Relaxed point defects in Be3ZnSe3S (Pmn21)

Each is one defect in a periodic cell, named by the atoms that it adds and removes. Nearby atoms may have rearranged, and its site needn't be the most stable one. Unless it was free, the lattice is the bulk crystal's, which may come from another functional.

Li in place of one Be atom (Be59LiS20Se60Zn20, charge -1), relaxed in r2SCAN+rVV10:
160
Lattice="-14.6462 0 0 -7.3231 -6.361 12.0723 -7.3231 12.7219 6.0362" pbc="T T T"
Se -16.449 2.244 2.145
Se -12.845 2.244 2.146
Se -9.057 2.166 2.218
Se -5.591 2.166 2.218
Se -14.647 -1.137 2.378
Se -7.324 -0.99 2.419
Zn -11.025 0.979 3
Zn -3.621 0.978 2.999
Be -16.565 4.252 2.967
Be -12.728 4.252 2.967
Be -9.215 4.252 2.985
Be -5.432 4.252 2.985
Be -7.324 1.146 3.105
Li -14.647 1.105 3.154
Se -16.565 -2.179 5.227
Se -12.726 -2.179 5.227
Se -9.253 -2.172 5.225
Se -5.394 -2.171 5.225
S -7.322 1.229 5.228
Se -16.573 4.18 5.227
Se -12.72 4.18 5.228
Se -9.253 4.184 5.23
Se -5.394 4.185 5.23
S -14.646 7.584 5.232
S -7.323 7.583 5.232
Se -20.04 10.543 5.223
Se -16.569 10.549 5.232
Se -12.723 10.549 5.232
Se -9.251 10.544 5.223
Se -18.296 0.993 5.432
Se -10.996 0.993 5.433
S -14.646 1.234 5.413
Se -18.301 7.35 5.433
Se -10.991 7.35 5.434
Zn -7.323 -0.956 6.016
Zn -14.645 -0.949 6.045
Be -9.103 2.095 6.001
Be -5.542 2.095 6.001
Zn -14.647 5.387 6.018
Zn -7.323 5.394 6.026
Be -20.194 8.462 6.007
Be -16.412 8.467 6.008
Be -12.879 8.466 6.009
Be -9.097 8.462 6.007
Zn -14.645 11.767 6.036
Zn -7.321 11.768 6.045
Be -18.297 -1.135 6.117
Be -10.996 -1.135 6.117
Be -16.396 2.103 6.061
Be -12.895 2.103 6.062
Be -18.295 5.214 6.124
Be -10.998 5.214 6.125
Be -18.312 11.582 6.131
Be -10.979 11.582 6.13
Se -16.382 -4.188 8.245
Se -12.913 -4.187 8.246
Se -9.061 -4.184 8.244
Se -5.587 -4.183 8.244
S -18.301 -1.224 8.244
S -10.994 -1.225 8.244
Se -20.234 2.165 8.247
Se -9.059 2.166 8.246
Se -20.219 8.485 8.245
Se -16.383 8.531 8.249
Se -9.074 8.486 8.245
S -18.32 11.493 8.25
S -10.974 11.493 8.25
Se -16.393 2.181 8.298
Se -12.899 2.18 8.299
S -18.303 5.121 8.251
S -10.992 5.12 8.251
Se -12.91 8.53 8.25
Se -7.325 -0.988 8.435
Se -21.971 5.351 8.449
Se -14.647 -1.008 8.481
Se -14.647 5.369 8.453
Be -20.074 -2.095 9.015
Be -16.537 -2.108 9.037
Be -12.756 -2.108 9.037
Be -9.22 -2.096 9.015
Be -20.075 4.246 9.023
Be -9.219 4.246 9.023
Be -16.537 4.256 9.043
Be -12.757 4.254 9.043
Be -20.1 10.575 9.006
Be -16.55 10.621 9.019
Be -12.743 10.621 9.018
Be -9.192 10.575 9.007
Zn -18.312 0.954 9.059
Zn -10.979 0.953 9.061
Be -7.324 1.136 9.144
Zn -18.297 7.298 9.051
Zn -10.994 7.297 9.051
Be -21.97 7.482 9.14
Be -14.646 7.499 9.143
Be -14.646 1.133 9.159
Se -9.254 -2.151 11.241
Se -20.04 -2.15 11.242
S -14.646 -5.135 11.267
S -7.322 -5.125 11.272
Se -16.577 -2.179 11.276
Se -12.717 -2.178 11.277
S -21.969 1.228 11.267
S -14.646 1.224 11.283
Se -20.041 4.187 11.266
Se -16.569 4.196 11.279
Se -12.724 4.196 11.28
Se -9.252 4.187 11.266
S -21.969 7.58 11.265
S -14.645 7.59 11.267
Se -18.297 -5.376 11.455
Se -10.995 -5.375 11.455
Se -18.308 0.997 11.478
Se -10.981 0.997 11.479
Se -18.306 7.349 11.473
Se -10.985 7.349 11.473
Be -20.176 -4.228 12.042
Be -9.115 -4.229 12.041
Be -23.736 2.107 12.05
Be -20.201 2.106 12.05
Be -16.414 2.109 12.05
Be -23.737 8.474 12.04
Be -20.201 8.474 12.04
Be -16.416 8.472 12.043
Be -12.875 8.472 12.043
Be -16.417 -4.262 12.054
Be -12.875 -4.262 12.055
Zn -21.97 -0.963 12.076
Zn -14.648 -0.966 12.07
Be -12.876 2.109 12.05
Zn -21.97 5.401 12.068
Zn -14.646 5.415 12.084
Be -18.309 -1.134 12.169
Be -10.984 -1.134 12.17
Be -18.307 5.223 12.169
Be -10.985 5.223 12.169
S -18.287 -1.188 14.29
S -11.006 -1.188 14.29
Se -23.702 2.182 14.289
Se -20.235 2.18 14.289
Se -16.378 2.184 14.286
Se -12.914 2.184 14.287
S -25.632 5.136 14.286
S -18.309 5.136 14.286
Se -21.971 -0.985 14.488
Se -14.647 -0.987 14.491
Se -21.97 5.372 14.49
Se -14.647 5.384 14.498
Zn -25.635 0.975 15.088
Zn -18.301 0.975 15.089
Be -23.862 4.259 15.066
Be -20.077 4.258 15.066
Be -16.537 4.26 15.067
Be -12.756 4.26 15.067
Zn -25.629 7.321 15.085
Zn -18.313 7.321 15.085
Be -21.969 1.131 15.18
Be -14.646 1.142 15.183
Be -21.97 7.503 15.183
Be -14.647 7.513 15.201
